Relaxed structures: P63/mmc Sm(0001) on Fm-3m Ir(111)

4 cells of Sm(0001) on 7 of Ir(111), with [2-1-10] along [2-31]; the film is strained by −1.3% and −1.3% in the plane and +0.8% along its normal. The learned potential PET-MAD placed the film on the substrate, for up to three pairs of terminations. DFT then relaxed up to 6 Å on each side of the interface, with the rest of the substrate held and the rest of the film rigid, and the same atoms of each slab alone.

The interface (Ir42Sm16), relaxed in r2SCAN+rVV10:
58
Lattice="-1.355 7.0409 0 -5.4201 -4.694 0 0 0 35.84" pbc="T T F"
Ir -5.416 -1.566 6.86
Ir -2.706 -1.566 6.86
Ir -4.061 0.781 6.86
Ir -1.351 0.781 6.86
Ir -5.416 3.128 6.86
Ir -2.706 3.128 6.86
Ir -1.351 5.475 6.86
Ir -5.417 -3.131 9.025
Ir -4.062 -0.784 9.025
Ir -1.352 -0.784 9.025
Ir -5.417 1.563 9.025
Ir -2.707 1.563 9.025
Ir -4.062 3.91 9.025
Ir -1.352 3.91 9.025
Ir -4.065 -2.347 11.226
Ir -5.42 0 11.226
Ir -2.71 0 11.226
Ir 0 0 11.226
Ir -4.065 2.347 11.226
Ir -1.355 2.347 11.226
Ir -2.71 4.694 11.226
Ir -5.422 -1.567 13.444
Ir -2.709 -1.566 13.444
Ir -4.066 0.786 13.444
Ir -1.35 0.785 13.444
Ir -2.708 3.137 13.445
Ir -1.347 5.476 13.443
Ir -5.417 3.132 13.463
Ir -4.074 -0.796 15.623
Ir -1.338 -0.78 15.619
Ir -2.723 1.58 15.621
Ir -5.415 -3.11 15.667
Ir -5.437 1.568 15.668
Ir -4.058 3.901 15.668
Ir -1.355 3.914 15.686
Ir -2.712 0 17.705
Ir -4.019 -2.325 17.93
Ir -5.402 -0.048 17.931
Ir -0.051 0.04 17.907
Ir -4.076 2.291 17.915
Ir -1.416 2.357 17.921
Ir -2.675 4.743 17.922
Sm -5.434 -2.288 20.333
Sm -2.744 0.045 20.309
Sm -6.136 1.222 20.328
Sm -3.42 3.542 20.328
Sm -3.407 -1.903 23.381
Sm -0.712 0.452 23.383
Sm -4.097 1.603 23.379
Sm -1.385 3.963 23.413
Sm -5.447 -2.284 26.295
Sm -2.737 0.063 26.295
Sm -6.125 1.237 26.295
Sm -3.415 3.584 26.295
Sm -4.776 -0.34 29.101
Sm -2.066 2.007 29.101
Sm -5.453 3.18 29.101
Sm -2.743 5.527 29.101

The strained slab of P63/mmc Sm(0001) alone (Sm16), relaxed in r2SCAN+rVV10:
16
Lattice="-1.355 7.0409 0 -5.4201 -4.694 0 0 0 21.6" pbc="T T F"
Sm -5.457 -2.286 6.457
Sm -2.747 0.061 6.457
Sm -6.135 1.234 6.457
Sm -3.425 3.581 6.457
Sm -3.422 -1.889 9.267
Sm -0.712 0.458 9.267
Sm -4.1 1.631 9.267
Sm -1.39 3.979 9.267
Sm -5.448 -2.269 12.257
Sm -2.738 0.078 12.257
Sm -6.125 1.252 12.257
Sm -3.415 3.599 12.257
Sm -4.776 -0.325 15.064
Sm -2.066 2.022 15.064
Sm -5.454 3.195 15.064
Sm -2.744 5.542 15.064
